Relaxed surfaces of Bi3ScS6 (R-3)

Miller indices refer to the conventional cell with roughly a = 11.8 Å, c = 13.2 Å. A slab's termination, or an adsorbate's site, needn't be the most stable one. Unless it was free, the lattice is the bulk crystal's, which may come from another functional.

A (11-20) slab (12 Bi, 24 S and 4 Sc atoms), relaxed in r2SCAN:
40
Lattice="8.1106 0 0 -1.0757 11.031 0 0 0 26.4005" pbc="T T F"
Bi 1.652 2.216 7.704
S 2.586 4.444 8.113
S 6.642 9.437 8.193
Bi 4.092 9.929 8.62
S 7.468 2.125 8.876
S 2.941 7.736 8.945
S 2.582 0.518 9.431
Bi -0.078 7.343 9.418
S 5.998 5.659 9.676
Sc -0.906 11.027 10.148
Sc 3.478 5.556 10.176
S 4.723 10.869 10.955
Bi 7.124 3.74 11.107
S 1.101 5.465 11.224
S -0.3 8.865 11.464
S 4.232 3.469 11.585
Bi 3.183 1.075 12.218
S 0.607 1.355 12.336
S 3.86 6.838 12.457
Bi 5.119 9.166 13.088
Bi 1.378 7.38 13.312
S 2.637 9.709 13.943
S 6.966 4.161 14.065
Bi 4.39 4.44 14.182
S 3.341 2.046 14.815
S 6.798 7.682 14.936
S 6.472 0.051 15.176
Bi 0.449 1.775 15.294
S 1.774 5.678 15.445
Sc 3.019 10.99 16.224
Sc 7.403 5.52 16.252
S 0.499 10.887 16.725
S 4.991 4.998 16.97
Bi 6.575 9.204 16.983
S 0.105 3.39 17.525
S 3.556 8.81 17.455
Bi 2.405 6.617 17.78
S -0.145 7.109 18.208
S 4.987 1.071 18.287
Bi 5.92 3.299 18.697

A (21-34) slab (30 Bi, 60 S and 10 Sc atoms), relaxed in r2SCAN:
100
Lattice="8.1106 0 0 1.0757 26.1311 0 0 0 26.0007" pbc="T T F"
S 0.654 7.823 7.607
S 2.563 10.98 7.697
Bi 5.011 11.669 7.673
Bi 8.284 15.997 7.679
S 6.316 3.513 7.759
S 5.535 21.107 7.824
S 8.097 13.5 7.881
S 2.762 16.28 7.941
S 7.52 24.033 7.912
S 3.638 0.576 7.976
Bi 5.017 23.756 8.024
S 3.526 6.072 8.24
Bi 3.154 19.633 8.318
Bi 0.971 5.304 8.372
Sc 2.954 8.532 8.369
Sc 7.856 21.623 8.417
Bi 6.155 1.033 8.505
S 8.561 19.133 8.481
S 2.29 22.094 8.506
S 5.393 9.347 8.647
Bi 4.898 4.407 9.828
S 4.957 13.111 9.819
S 6.995 16.243 9.9
Bi 7.63 8.628 10.091
S 1.613 26.1 10.118
S 2.327 3.368 10.192
Sc 7.443 13.763 10.25
Bi 3.877 15.734 10.194
Sc 2.945 0.814 10.378
S 7.469 5.912 10.401
S 4.116 18.728 10.517
S 4.634 24.277 10.628
S 2.287 8.741 10.715
Bi 2.475 11.476 10.655
S 5.384 1.575 10.937
S 7.98 11.365 10.916
Bi 7.288 19 10.853
S 7.779 21.639 10.881
Bi 1.936 23.354 10.985
S 1.798 14.291 11.086
Bi 7.64 0.68 12.48
S 4.58 5.622 12.482
S 6.454 8.548 12.647
S 1.087 18.385 12.556
Bi 5.766 22.671 12.609
S 3.177 21.717 12.775
S 2.3 0.991 12.92
Bi 2.174 4.018 12.942
S 6.841 14.044 12.874
Sc 7.035 6.081 13
Sc 3.517 19.146 13
Bi 3.785 8.143 13.059
S 3.659 11.17 13.08
S 8.305 24.248 13.127
S 3.858 16.576 13.226
S 7.616 3.614 13.353
Bi 1.269 15.621 13.392
S 5.948 19.907 13.444
S 1.379 6.539 13.518
Bi 6.429 11.481 13.52
S 5.237 24.001 14.915
Bi 5.099 14.938 15.015
S 6.09 0.797 15.085
S 0.576 10.586 15.064
S 7.366 16.654 15.119
Bi 7.858 19.292 15.148
Bi 3.485 0.685 15.346
S 3.672 3.42 15.286
S 2.401 14.015 15.372
S 2.918 19.564 15.483
S 6.601 6.249 15.6
Sc 3.015 11.348 15.622
S 3.632 8.793 15.808
Bi 3.158 22.558 15.807
Sc 7.703 24.529 15.751
Bi 6.44 3.534 15.909
S 5.422 12.192 15.883
S 8.15 22.049 16.101
Bi 1.061 7.754 16.172
S 2.078 25.181 16.182
S 0.566 2.814 17.354
Bi 7.915 11.128 17.496
S 4.745 16.199 17.495
S 6.584 19.16 17.52
Sc 3.005 3.629 17.631
Bi 4.989 6.857 17.629
Sc 7.29 16.669 17.584
Bi 3.881 18.659 17.683
S 2.434 6.09 17.761
S 2.321 11.585 18.025
Bi 2.018 14.536 17.977
S 7.625 14.26 18.088
S 4.272 22.013 18.059
S 7.049 24.793 18.119
S 7.753 8.649 18.242
S 1.5 17.185 18.177
Bi 0.948 0.492 18.328
S 3.397 1.182 18.303
Bi 6.862 22.296 18.322
S 5.305 4.339 18.394

A (10-11) slab (12 Bi, 24 S and 4 Sc atoms), relaxed in r2SCAN with the first 17 atoms held:
40
Lattice="8.1106 0 0 -0.5378 8.0927 0 0 0 30.237" pbc="T T F"
S 1.922 0.148 11.924
Sc 7.035 7.518 12.241
S 4.575 6.796 12.558
Bi 5.143 4.192 12.762
S 7.043 1.855 12.939
S 2.531 3.866 13.831
Bi 2.118 6.849 14.307
S 7.593 7.024 14.715
Bi 6.693 1.263 15.522
S 3.69 0.772 15.702
S 5.433 3.797 15.771
Sc 2.98 3.184 16.278
S 0.526 2.571 16.784
S 2.27 5.596 16.853
Bi 7.377 5.106 17.033
S 5.939 7.437 17.84
Bi 3.304 7.612 18.248
S 3.998 1.127 7.59
Bi 6.553 1.628 7.57
S 5.856 4.072 7.802
S 0.987 2.921 8.63
Sc 3.532 3.435 8.562
Bi 0.064 5.315 8.901
S 2.755 5.787 8.948
S 6.897 0.012 9.648
Bi 3.7 7.959 10.145
S 4.041 2.739 10.824
S 7.61 5.134 11.411
Bi 1.316 2.709 11.791
S 3.489 2.496 18.663
S 6.859 4.437 19.5
Bi 0.35 2.269 19.964
S 0.774 7.474 20.051
S 3.979 6.196 20.509
Sc 6.436 6.978 20.518
Bi 4.438 3.615 20.735
S 6.471 1.275 21.192
S 1.768 3.57 21.828
Bi 1.209 6.128 22.241
S 6.886 5.88 22.687

A (10-10) slab (24 Bi, 48 S and 8 Sc atoms), relaxed in r2SCAN:
80
Lattice="11.8443 0 0 0 13.0833 0 0 0 30.5694" pbc="T T F"
Bi 6.864 10.376 7.805
Bi 4.421 2.708 8.065
S 6.735 1.556 8.176
S 6.915 7.985 8.29
S 4.647 5.092 8.445
S 4.595 11.419 8.48
S 8.049 11.623 9.778
Bi 8.575 2.585 9.943
Sc 5.855 12.989 10.014
S 8.104 5.021 10.094
Sc 5.948 6.502 10.067
S 3.925 1.612 10.377
S 3.802 7.905 10.505
Bi 3.12 10.426 10.772
Bi 1.1 1.763 11.154
S 0.691 5.807 11.532
Bi 9.88 6.906 11.544
S 0.899 12.407 11.571
S 7.203 1.386 11.8
S 7.276 7.853 11.935
S 10.454 9.507 11.986
S 5.052 11.568 12.033
S 10.569 2.693 12.063
S 5.061 5.199 12.221
Bi 8 10.422 12.227
Bi 2.732 6.95 12.758
Bi 5.055 2.622 12.941
S 2.122 9.57 13.185
S 2.076 2.848 13.293
Sc 0.015 11.005 13.529
Sc 11.824 4.462 13.563
S 9.74 5.861 13.874
S 9.664 12.296 13.864
Bi 9.084 1.767 14.226
Bi 6.658 6.146 14.222
Bi 4.07 11.342 14.738
S 6.615 3.504 14.953
S 6.662 10.27 15.014
S 4.554 0.803 15.229
S 1.324 5.794 15.236
S 4.598 7.289 15.334
S 1.368 12.28 15.341
S 11.104 2.813 15.555
S 11.151 9.579 15.616
Bi 1.853 1.741 15.832
Bi 11.108 6.937 16.347
Bi 8.683 11.316 16.344
S 8.102 0.787 16.705
S 8.027 7.222 16.696
Sc 5.907 2.078 17.041
Sc 5.942 8.621 17.006
S 3.846 10.235 17.276
S 3.8 3.513 17.385
Bi 0.867 10.462 17.629
Bi 3.19 6.134 17.812
Bi 9.766 2.662 18.342
S 0.861 7.884 18.349
S 0.87 1.515 18.537
S 7.198 10.39 18.506
S 7.312 3.577 18.584
S 10.491 5.23 18.635
S 10.564 11.697 18.769
S 5.023 0.676 18.999
Bi 7.887 6.177 19.026
S 5.232 7.277 19.038
Bi 4.822 11.32 19.415
Bi 2.802 2.657 19.797
S 2.12 5.178 20.065
S 1.997 11.472 20.192
Sc 11.818 6.581 20.502
S 9.662 8.062 20.476
Sc 0.067 0.095 20.555
Bi 9.192 10.498 20.627
S 9.717 1.46 20.792
S 1.327 1.664 22.09
S 1.275 7.991 22.125
S 10.852 5.098 22.279
S 11.032 11.527 22.393
Bi 1.501 10.375 22.505
Bi 10.903 2.707 22.765
